Relaxed surfaces of Sn17Hg2 (Fd-3m)

Miller indices refer to the conventional cell with roughly a = 17.6 Å. A slab's termination, or an adsorbate's site, needn't be the most stable one. Unless it was free, the lattice is the bulk crystal's, which may come from another functional.

A (111) slab (8 Hg and 68 Sn atoms), relaxed in r2SCAN+rVV10 with the first 38 atoms held:
76
Lattice="12.4161 0 0 -6.2081 10.7527 0 0 0 33.2417" pbc="T T F"
Hg 0 0 12.209
Hg 6.208 0 12.209
Sn 3.104 2.55 12.153
Hg -3.104 5.376 12.209
Sn 0.656 6.79 12.153
Sn 5.552 6.79 12.153
Sn 0.656 3.963 12.265
Sn 5.552 3.963 12.265
Sn 3.104 8.203 12.265
Sn -3.104 8.961 13.476
Sn 9.312 1.792 13.743
Sn 3.104 0.849 14.41
Sn -0.816 7.64 14.41
Sn 7.024 7.64 14.41
Sn -0.77 3.14 14.594
Sn 6.978 3.14 14.594
Sn 3.104 9.85 14.594
Sn 0.77 1.202 15.964
Sn 5.438 1.202 15.964
Sn -1.678 5.442 15.964
Sn 7.886 5.442 15.964
Sn 0.656 9.484 15.964
Sn 5.552 9.484 15.964
Hg -3.104 8.961 17.278
Sn 1.678 1.726 18.592
Sn 4.53 1.726 18.592
Sn -0.77 5.966 18.592
Sn 6.978 5.966 18.592
Sn 0.656 8.437 18.592
Sn 5.552 8.437 18.592
Sn 0.77 4.029 19.961
Sn 5.438 4.029 19.961
Sn 3.104 8.071 19.961
Sn -3.104 6.319 20.145
Sn -5.392 10.281 20.145
Sn -0.816 10.281 20.145
Sn 3.104 5.376 20.812
Sn -3.104 8.961 21.079
Hg 9.312 1.799 7.433
Sn 5.477 1.434 7.999
Sn -1.497 5.292 7.999
Sn 5.332 9.402 7.999
Sn 0.472 0.877 9.234
Sn 8.317 5.346 9.234
Sn 0.523 9.905 9.234
Sn 3.256 0.917 9.822
Sn -0.834 7.474 9.822
Sn 6.89 7.738 9.822
Sn 6.921 2.985 9.98
Sn -0.874 3.266 9.98
Sn 3.266 9.877 9.979
Sn -3.104 8.96 10.682
Sn 9.312 1.792 10.937
Sn -0.65 3.217 22.296
Sn 6.85 3.204 22.296
Sn 3.109 9.705 22.298
Sn 6.864 0.386 22.39
Sn 11.75 0.376 22.388
Hg 3.042 1.761 22.438
Sn 9.318 4.613 22.389
Hg 6.265 7.13 22.44
Hg 0.001 7.238 22.446
Sn 3.103 5.376 23.633
Sn -3.105 8.96 23.875
Sn 5.326 3.894 24.593
Sn 0.708 4.192 24.593
Sn 3.272 8.041 24.595
Sn -2.946 6.246 24.719
Sn -5.537 10.179 24.718
Sn -0.835 10.455 24.72
Sn 2.084 1.816 25.341
Sn 6.695 6.273 25.345
Sn 0.529 8.039 25.353
Sn 4.699 1.851 26.552
Sn -0.75 5.754 26.553
Sn 5.357 8.521 26.552

A (100) slab (8 Hg and 68 Sn atoms), relaxed in r2SCAN+rVV10:
76
Lattice="12.4161 0 0 0 12.4161 0 0 0 31.8391" pbc="T T F"
Sn 0.785 9.881 7.914
Sn 5.423 9.881 7.914
Sn 0.725 2.624 8.049
Sn 5.483 2.624 8.049
Hg 9.312 4.479 7.991
Sn 6.563 0.021 8.487
Sn 12.061 0.021 8.487
Sn 9.312 0.001 9.184
Sn 3.104 1.494 9.305
Sn 3.104 10.942 9.302
Sn 7.875 6.186 10.169
Sn 10.75 6.186 10.169
Sn 6.882 8.82 10.188
Sn 11.742 8.82 10.188
Sn 6.866 3.552 10.415
Sn 11.758 3.552 10.415
Sn 9.312 2.19 10.938
Sn 9.312 10.155 10.852
Hg 0.131 12.372 11.493
Hg 6.077 12.372 11.493
Sn 3.104 10.083 12.016
Sn 3.104 2.185 12.071
Sn 0.769 8.605 12.661
Sn 5.439 8.605 12.661
Sn 0.821 3.655 12.825
Sn 5.387 3.655 12.825
Sn 9.312 1.363 13.64
Sn 9.312 10.924 13.571
Sn 3.104 12.323 13.706
Sn 1.672 6.164 13.815
Sn 4.536 6.164 13.815
Sn 6.882 10.002 14.686
Sn 11.743 10.002 14.686
Sn 6.885 2.254 14.785
Sn 11.739 2.254 14.785
Sn 0.803 12.33 15.323
Sn 5.405 12.33 15.323
Hg 3.104 3.022 15.947
Hg 3.104 9.23 15.892
Sn 0.803 6.122 16.516
Sn 5.405 6.122 16.516
Sn 6.885 8.462 17.054
Sn 11.739 8.462 17.054
Sn 6.882 3.794 17.153
Sn 11.743 3.794 17.153
Sn 1.672 12.372 18.024
Sn 4.536 12.372 18.024
Sn 3.104 6.115 18.134
Sn 9.312 7.571 18.2
Sn 9.312 4.716 18.268
Sn 0.821 9.863 19.014
Sn 5.387 9.863 19.014
Sn 0.769 2.397 19.178
Sn 5.439 2.397 19.178
Sn 3.104 3.875 19.823
Sn 3.104 8.393 19.768
Hg 0.131 6.164 20.346
Hg 6.077 6.164 20.346
Sn 9.312 8.398 20.901
Sn 9.312 3.947 20.988
Sn 6.866 9.76 21.425
Sn 11.758 9.76 21.425
Sn 6.882 2.612 21.651
Sn 11.742 2.612 21.651
Sn 7.875 12.394 21.67
Sn 10.75 12.394 21.67
Sn 3.104 4.734 22.537
Sn 3.104 7.702 22.535
Sn 9.312 6.209 22.655
Sn 6.563 6.229 23.352
Sn 12.061 6.229 23.352
Sn 0.725 8.832 23.79
Sn 5.483 8.832 23.79
Hg 9.312 10.687 23.848
Sn 0.785 3.673 23.925
Sn 5.423 3.673 23.925

A (311) slab (8 Hg and 68 Sn atoms), relaxed in r2SCAN+rVV10 with the first 29 atoms held:
76
Lattice="12.4161 0 0 -6.2081 20.5898 0 0 0 24.8685" pbc="T T F"
Sn 0.656 14.708 10.532
Sn 5.552 14.708 10.532
Sn -5.392 18.964 10.589
Sn -0.816 18.964 10.589
Sn 9.312 9.408 10.937
Sn 6.864 0.745 11.033
Sn 11.76 0.745 11.033
Sn 3.104 13.423 11.13
Sn 1.678 4.645 11.845
Sn 4.53 4.645 11.845
Sn 0.77 7.324 11.904
Sn 5.438 7.324 11.904
Sn 3.104 8.915 11.981
Hg 3.104 0.936 12.434
Hg 0 11.231 12.434
Hg 6.208 11.231 12.434
Sn -3.104 13.546 12.888
Sn -0.77 15.138 12.965
Sn 6.978 15.138 12.965
Sn -4.53 17.817 13.023
Sn -1.678 17.817 13.023
Sn 9.312 9.039 13.738
Sn 6.864 1.127 13.836
Sn 11.76 1.127 13.836
Sn 3.104 13.054 13.932
Sn 0.816 3.497 14.28
Sn 5.392 3.497 14.28
Sn -0.656 7.754 14.337
Sn 6.864 7.754 14.337
Sn -0.437 3.641 7.265
Sn 6.858 3.631 7.408
Hg 6.093 20.556 7.494
Sn 9.429 2.545 8.05
Sn 0.781 10.233 8.055
Sn 5.37 10.186 8.255
Sn -1.581 5.911 8.547
Sn 8 5.873 8.615
Sn 5.783 17.043 8.782
Sn -3.099 19.115 8.755
Sn 0.578 17.082 8.902
Sn 3.186 17.967 9.398
Sn 3.099 1.261 9.454
Sn -0.422 12.262 9.614
Sn 6.639 12.274 9.613
Sn 9.315 0.235 9.719
Sn 6.988 8.268 9.736
Sn -0.736 8.351 9.724
Sn 0.751 2.884 9.82
Sn 5.435 2.873 9.824
Sn 3.008 10.788 9.868
Hg -3.143 15.845 9.92
Sn -3.106 12.186 10.427
Sn 3.236 10.27 14.459
Sn 7.602 5.113 14.776
Hg 3.077 6.656 15.022
Sn -2.921 11.632 14.967
Sn -0.765 19.576 15.041
Sn 0.689 14.031 15.132
Sn 5.41 14.186 15.111
Sn -5.476 19.544 15.068
Sn 9.322 1.411 15.199
Sn 0.493 10.205 15.156
Sn 3.068 0.566 15.397
Sn 6.674 11.604 15.39
Sn 9.988 4.117 15.861
Sn 3.116 3.316 16.178
Sn 0.026 5.6 16.237
Sn 5.242 9.271 16.274
Sn 1.745 16.343 16.412
Sn 4.555 16.354 16.721
Sn -0.748 12.138 16.879
Sn 3.226 19.671 16.856
Hg 0.047 1.777 17.404
Hg 3.062 12.714 17.433
Sn 0.619 18.704 17.427
Sn 5.827 18.767 17.661

A (311) slab (8 Hg and 68 Sn atoms), relaxed in r2SCAN+rVV10 with the first 29 atoms held:
76
Lattice="12.4161 0 0 -6.2081 20.5898 0 0 0 24.8685" pbc="T T F"
Sn 0.656 14.708 10.532
Sn 5.552 14.708 10.532
Sn -5.392 18.964 10.589
Sn -0.816 18.964 10.589
Sn 9.312 9.408 10.937
Sn 6.864 0.745 11.033
Sn 11.76 0.745 11.033
Sn 3.104 13.423 11.13
Sn 1.678 4.645 11.845
Sn 4.53 4.645 11.845
Sn 0.77 7.324 11.904
Sn 5.438 7.324 11.904
Sn 3.104 8.915 11.981
Hg 3.104 0.936 12.434
Hg 0 11.231 12.434
Hg 6.208 11.231 12.434
Sn -3.104 13.546 12.888
Sn -0.77 15.138 12.965
Sn 6.978 15.138 12.965
Sn -4.53 17.817 13.023
Sn -1.678 17.817 13.023
Sn 9.312 9.039 13.738
Sn 6.864 1.127 13.836
Sn 11.76 1.127 13.836
Sn 3.104 13.054 13.932
Sn 0.816 3.497 14.28
Sn 5.392 3.497 14.28
Sn -0.656 7.754 14.337
Sn 6.864 7.754 14.337
Sn -0.467 3.638 7.268
Sn 6.782 3.659 7.345
Hg 6.059 20.557 7.502
Sn 9.363 2.6 8.021
Sn 0.782 10.216 8.055
Sn 5.371 10.177 8.269
Sn -1.615 5.919 8.516
Sn 7.986 5.893 8.543
Sn 5.777 17.047 8.79
Sn -3.107 19.135 8.752
Sn 0.6 17.09 8.919
Sn 3.195 18.027 9.383
Sn 3.099 1.28 9.464
Sn -0.415 12.254 9.602
Sn 6.642 12.275 9.621
Sn 9.313 0.288 9.701
Sn -0.74 8.333 9.724
Sn 6.992 8.255 9.738
Sn 0.75 2.887 9.811
Sn 5.447 2.882 9.818
Sn 3.006 10.791 9.871
Hg -3.126 15.869 9.978
Sn -3.098 12.187 10.425
Sn 3.233 10.263 14.461
Sn 7.573 5.124 14.853
Hg 3.08 6.631 14.992
Sn -2.933 11.631 14.962
Sn 0.707 14.065 15.135
Sn 5.406 14.196 15.113
Sn -5.452 19.56 15.062
Sn -0.738 19.562 15.057
Sn 9.321 1.364 15.205
Sn 0.495 10.201 15.175
Sn 3.102 0.567 15.387
Sn 6.671 11.623 15.398
Sn 9.983 4.074 15.837
Sn 3.125 3.317 16.185
Sn -0.003 5.583 16.23
Sn 5.253 9.283 16.266
Sn 1.728 16.388 16.426
Sn 4.523 16.388 16.686
Sn -0.748 12.157 16.856
Sn 3.167 19.637 16.886
Hg 0.04 1.765 17.389
Hg 3.039 12.508 17.419
Sn 0.545 18.704 17.534
Sn 5.807 18.778 17.63

A (211) slab (12 Hg and 102 Sn atoms), relaxed in r2SCAN+rVV10 with the first 40 atoms held:
114
Lattice="12.4161 0 0 0 30.4132 0 0 0 25.7903" pbc="T T F"
Hg 0 0 11.103
Hg 6.208 0 11.103
Sn 0.656 10.194 11.482
Sn 5.552 10.194 11.482
Sn 0.77 17.89 11.548
Sn 5.438 17.89 11.548
Sn 0.816 22.477 11.574
Sn 5.392 22.477 11.574
Sn 9.312 2.201 11.953
Sn 9.312 28.028 12.006
Sn 9.312 20.331 12.138
Sn 6.978 3.755 12.305
Sn 11.646 3.755 12.305
Sn 6.864 26.658 12.371
Sn 11.76 26.658 12.371
Sn 7.886 6.383 12.829
Sn 10.738 6.383 12.829
Sn 3.104 1.535 12.895
Hg 9.312 10.138 12.895
Sn 3.104 18.741 12.895
Sn 3.104 21.543 12.895
Hg 3.104 25.344 12.895
Sn 3.104 29.146 12.895
Sn 7.886 13.893 12.961
Sn 10.738 13.893 12.961
Sn 6.864 24.031 13.419
Sn 11.76 24.031 13.419
Sn 6.978 16.52 13.485
Sn 11.646 16.52 13.485
Sn 9.312 30.357 13.653
Sn 9.312 18.074 13.838
Sn 9.312 22.661 13.785
Sn 0.77 2.385 14.243
Sn 5.438 2.385 14.243
Sn 0.816 28.212 14.216
Sn 5.392 28.212 14.216
Sn 0.656 10.082 14.308
Sn 5.552 10.082 14.308
Hg 0 20.275 14.687
Hg 6.208 20.275 14.687
Sn 0.825 0.037 6.72
Sn 7.18 2.534 7.602
Sn 7.037 27.808 7.603
Hg 0.023 10.187 7.912
Sn 5.899 0.018 8.064
Sn 0.46 13.808 8.212
Sn 5.692 13.87 8.227
Sn 0.39 6.41 8.299
Sn 3.074 0.158 8.546
Sn 11.874 28.662 8.514
Sn 11.909 1.75 8.597
Sn 5.398 6.344 8.648
Sn 3.089 12.775 8.802
Sn 1.44 23.918 9.11
Sn 2.911 7.449 9.201
Sn 9.169 1.326 9.27
Sn 9.133 28.87 9.29
Hg 9.379 5.034 9.515
Hg 3.087 19.899 9.5
Sn 1.689 15.989 9.626
Sn 5.667 3.723 9.767
Sn 4.446 15.907 9.78
Sn 0.76 3.971 9.9
Sn 9.304 8.855 9.906
Sn 5.524 26.825 9.867
Sn 0.824 26.628 9.969
Sn 3.103 10.182 10.087
Sn 4.026 24.45 10.133
Sn 3.144 2.472 10.223
Sn 9.295 11.567 10.175
Sn 3.111 28.291 10.244
Sn 6.879 20.212 10.512
Sn 6.812 7.801 10.612
Sn 11.797 7.798 10.608
Sn 11.846 12.644 10.668
Sn 6.746 12.664 10.666
Sn 11.803 20.203 11.002
Sn 11.803 0.073 14.788
Sn 6.746 7.612 15.125
Sn 11.846 7.631 15.122
Sn 6.812 12.474 15.178
Sn 11.797 12.478 15.182
Sn 6.879 0.063 15.278
Sn 3.111 22.398 15.547
Sn 9.295 8.709 15.615
Sn 3.144 17.804 15.568
Sn 3.103 10.093 15.704
Sn 4.026 26.239 15.657
Sn 0.824 24.061 15.822
Sn 9.304 11.42 15.884
Sn 0.76 16.304 15.89
Sn 5.524 23.863 15.923
Sn 4.446 4.368 16.01
Sn 5.667 16.552 16.024
Sn 1.689 4.287 16.164
Hg 3.087 0.376 16.291
Hg 9.379 15.241 16.275
Sn 9.169 18.95 16.521
Sn 9.133 21.819 16.5
Sn 2.911 12.827 16.589
Sn 1.44 26.771 16.68
Sn 3.089 7.501 16.988
Sn 5.398 13.932 17.142
Sn 11.909 18.525 17.194
Sn 3.074 20.118 17.244
Sn 11.874 22.027 17.277
Sn 0.39 13.865 17.491
Sn 5.692 6.406 17.563
Sn 0.46 6.468 17.578
Sn 5.899 20.257 17.726
Hg 0.023 10.089 17.878
Sn 7.18 17.741 18.188
Sn 7.037 22.881 18.188
Sn 0.825 20.238 19.071

A (211) slab (12 Hg and 102 Sn atoms), relaxed in r2SCAN+rVV10 with the first 40 atoms held:
114
Lattice="12.4161 0 0 0 30.4132 0 0 0 25.7903" pbc="T T F"
Hg 0 0 11.103
Hg 6.208 0 11.103
Sn 0.656 10.194 11.482
Sn 5.552 10.194 11.482
Sn 0.77 17.89 11.548
Sn 5.438 17.89 11.548
Sn 0.816 22.477 11.574
Sn 5.392 22.477 11.574
Sn 9.312 2.201 11.953
Sn 9.312 28.028 12.006
Sn 9.312 20.331 12.138
Sn 6.978 3.755 12.305
Sn 11.646 3.755 12.305
Sn 6.864 26.658 12.371
Sn 11.76 26.658 12.371
Sn 7.886 6.383 12.829
Sn 10.738 6.383 12.829
Sn 3.104 1.535 12.895
Hg 9.312 10.138 12.895
Sn 3.104 18.741 12.895
Sn 3.104 21.543 12.895
Hg 3.104 25.344 12.895
Sn 3.104 29.146 12.895
Sn 7.886 13.893 12.961
Sn 10.738 13.893 12.961
Sn 6.864 24.031 13.419
Sn 11.76 24.031 13.419
Sn 6.978 16.52 13.485
Sn 11.646 16.52 13.485
Sn 9.312 30.357 13.653
Sn 9.312 18.074 13.838
Sn 9.312 22.661 13.785
Sn 0.77 2.385 14.243
Sn 5.438 2.385 14.243
Sn 0.816 28.212 14.216
Sn 5.392 28.212 14.216
Sn 0.656 10.082 14.308
Sn 5.552 10.082 14.308
Hg 0 20.275 14.687
Hg 6.208 20.275 14.687
Sn 0.815 0.033 6.72
Sn 7.174 2.523 7.602
Sn 7.037 27.803 7.607
Hg 0.016 10.187 7.926
Sn 5.894 0.009 8.068
Sn 0.455 13.81 8.217
Sn 5.677 13.869 8.235
Sn 0.384 6.398 8.298
Sn 3.071 0.15 8.537
Sn 11.871 28.654 8.514
Sn 11.909 1.745 8.599
Sn 5.389 6.337 8.663
Sn 3.079 12.771 8.809
Sn 1.437 23.913 9.107
Sn 2.902 7.441 9.206
Sn 9.169 1.325 9.268
Sn 9.132 28.873 9.29
Hg 9.377 5.03 9.515
Hg 3.102 20.025 9.531
Sn 1.685 16 9.613
Sn 5.665 3.714 9.768
Sn 4.442 15.919 9.775
Sn 0.764 3.966 9.905
Sn 9.306 8.857 9.902
Sn 5.518 26.827 9.87
Sn 0.827 26.624 9.97
Sn 3.102 10.175 10.087
Sn 4.027 24.444 10.124
Sn 3.142 2.461 10.22
Sn 9.294 11.573 10.176
Sn 3.106 28.292 10.244
Sn 6.885 20.214 10.473
Sn 6.814 7.804 10.613
Sn 11.797 7.796 10.607
Sn 11.846 12.644 10.671
Sn 6.743 12.665 10.666
Sn 11.807 20.203 11.04
Sn 11.807 0.073 14.75
Sn 6.743 7.61 15.125
Sn 11.846 7.631 15.12
Sn 6.814 12.471 15.178
Sn 11.797 12.479 15.183
Sn 6.885 0.061 15.317
Sn 3.106 22.397 15.546
Sn 9.294 8.703 15.615
Sn 3.142 17.815 15.57
Sn 3.102 10.101 15.703
Sn 4.027 26.245 15.666
Sn 0.827 24.064 15.82
Sn 9.306 11.419 15.889
Sn 0.764 16.31 15.886
Sn 5.518 23.862 15.92
Sn 4.442 4.357 16.016
Sn 5.665 16.562 16.022
Sn 1.685 4.276 16.177
Hg 3.102 0.251 16.259
Hg 9.377 15.245 16.275
Sn 9.169 18.951 16.523
Sn 9.132 21.816 16.5
Sn 2.902 12.834 16.585
Sn 1.437 26.776 16.683
Sn 3.079 7.505 16.981
Sn 5.389 13.938 17.127
Sn 11.909 18.53 17.192
Sn 3.071 20.126 17.254
Sn 11.871 22.035 17.277
Sn 0.384 13.878 17.492
Sn 5.677 6.406 17.555
Sn 0.455 6.466 17.573
Sn 5.894 20.266 17.723
Hg 0.016 10.089 17.865
Sn 7.174 17.753 18.188
Sn 7.037 22.885 18.183
Sn 0.815 20.243 19.07

A (111) slab (16 Hg and 136 Sn atoms), relaxed in r2SCAN+rVV10:
152
Lattice="12.4161 0 0 0 21.5054 0 0 0 34.5555" pbc="T T F"
Hg 3.104 1.927 7.361
Sn 1.584 5.295 8.021
Sn 4.624 5.295 8.021
Sn 0.805 12.128 8.002
Sn 5.403 12.128 8.002
Sn 0.906 20.195 7.957
Sn 5.302 20.195 7.957
Sn 7.924 16.121 9.141
Sn 10.7 16.121 9.141
Sn 6.554 0.945 9.163
Sn 12.07 0.945 9.163
Sn 6.604 9.832 9.175
Sn 12.021 9.832 9.175
Sn 3.104 11.638 9.714
Sn 9.312 1.001 9.837
Sn 6.849 18.619 9.818
Sn 11.776 18.619 9.818
Sn 3.104 20.663 9.808
Sn 0.836 7.378 9.887
Sn 5.372 7.378 9.887
Sn 0.872 3.361 10.028
Sn 5.336 3.361 10.028
Sn 9.312 9.81 10.002
Sn 6.886 13.638 9.95
Sn 11.738 13.638 9.95
Sn 3.104 8.897 10.672
Sn 9.312 19.792 10.653
Sn 3.104 1.842 10.882
Sn 9.312 12.483 10.871
Hg 0.045 0.009 12.109
Hg 6.163 0.009 12.109
Hg 0.097 10.713 12.113
Hg 6.111 10.713 12.113
Sn 3.104 13.245 12.101
Sn 0.683 17.56 12.124
Sn 5.525 17.56 12.124
Sn 9.312 2.563 12.191
Sn 6.87 6.785 12.236
Sn 11.754 6.785 12.236
Sn 0.68 14.697 12.221
Sn 5.528 14.697 12.221
Hg 9.312 16.112 12.222
Sn 3.104 19.027 12.166
Sn 6.876 3.979 12.326
Sn 11.748 3.979 12.326
Hg 3.104 5.394 12.271
Sn 9.312 8.196 12.308
Sn 3.104 8.963 13.482
Sn 9.312 19.676 13.451
Sn 3.104 1.804 13.699
Sn 9.312 12.576 13.68
Sn 9.312 0.82 14.404
Sn 3.104 11.612 14.403
Sn 7.017 18.365 14.388
Sn 11.607 18.365 14.388
Sn 0.822 7.659 14.462
Sn 5.386 7.659 14.462
Sn 3.104 20.61 14.533
Sn 0.779 3.13 14.611
Sn 5.429 3.13 14.611
Sn 9.312 9.882 14.599
Sn 6.972 13.909 14.556
Sn 11.652 13.909 14.556
Sn 0.669 20.228 15.924
Sn 5.539 20.228 15.924
Sn 6.974 1.182 15.957
Sn 11.65 1.182 15.957
Sn 1.68 5.438 15.983
Sn 4.528 5.438 15.983
Sn 6.878 9.507 16
Sn 11.747 9.507 16
Sn 0.762 11.97 15.952
Sn 5.446 11.97 15.952
Sn 7.884 16.184 15.965
Sn 10.74 16.184 15.965
Hg 3.104 8.987 17.282
Hg 9.312 19.687 17.273
Sn 7.888 1.731 18.572
Sn 10.736 1.731 18.572
Sn 0.766 5.986 18.599
Sn 5.442 5.986 18.599
Sn 6.878 8.446 18.631
Sn 11.747 8.446 18.631
Sn 1.676 12.49 18.59
Sn 4.532 12.49 18.59
Sn 6.97 16.704 18.603
Sn 11.654 16.704 18.603
Sn 0.67 19.167 18.556
Sn 5.539 19.167 18.556
Sn 6.987 4.039 19.944
Sn 11.637 4.039 19.944
Sn 9.312 8.064 20.022
Sn 0.764 14.765 20
Sn 5.444 14.765 20
Sn 3.104 18.791 19.956
Sn 7.031 21.015 20.093
Sn 11.594 21.015 20.093
Sn 3.104 6.348 20.151
Sn 0.809 10.309 20.167
Sn 5.399 10.309 20.167
Sn 9.312 17.062 20.152
Sn 9.312 5.365 20.857
Sn 3.104 16.098 20.875
Sn 3.104 8.998 21.105
Sn 9.312 19.711 21.074
Sn 0.668 3.189 22.229
Sn 5.54 3.189 22.229
Sn 3.104 20.477 22.248
Sn 0.662 0.384 22.32
Sn 5.546 0.384 22.32
Hg 9.312 1.774 22.284
Hg 3.104 12.561 22.333
Sn 6.888 13.977 22.334
Sn 11.736 13.977 22.334
Sn 3.104 4.605 22.364
Hg 6.253 7.16 22.447
Hg 12.371 7.16 22.447
Sn 9.312 9.647 22.389
Sn 6.891 11.113 22.431
Sn 11.733 11.113 22.431
Hg 6.305 17.961 22.443
Hg 12.319 17.961 22.443
Sn 9.312 15.428 22.454
Sn 9.312 5.327 23.674
Sn 3.104 16.191 23.684
Sn 3.104 8.882 23.903
Sn 9.312 19.777 23.883
Sn 7.08 3.807 24.527
Sn 11.544 3.807 24.527
Sn 0.678 15.035 24.605
Sn 5.53 15.035 24.605
Sn 3.104 18.864 24.553
Sn 3.104 6.168 24.719
Sn 9.312 8.011 24.747
Sn 0.641 10.055 24.737
Sn 5.567 10.055 24.737
Sn 7.044 21.296 24.669
Sn 11.58 21.296 24.669
Sn 9.312 17.036 24.841
Sn 0.346 6.223 25.393
Sn 5.862 6.223 25.393
Sn 1.716 12.553 25.414
Sn 4.492 12.553 25.414
Sn 0.396 18.841 25.38
Sn 5.812 18.841 25.38
Sn 7.792 1.873 26.535
Sn 10.832 1.873 26.535
Sn 7.114 8.478 26.598
Sn 11.51 8.478 26.598
Sn 7.014 16.546 26.553
Sn 11.611 16.546 26.553
Hg 9.312 5.242 27.194
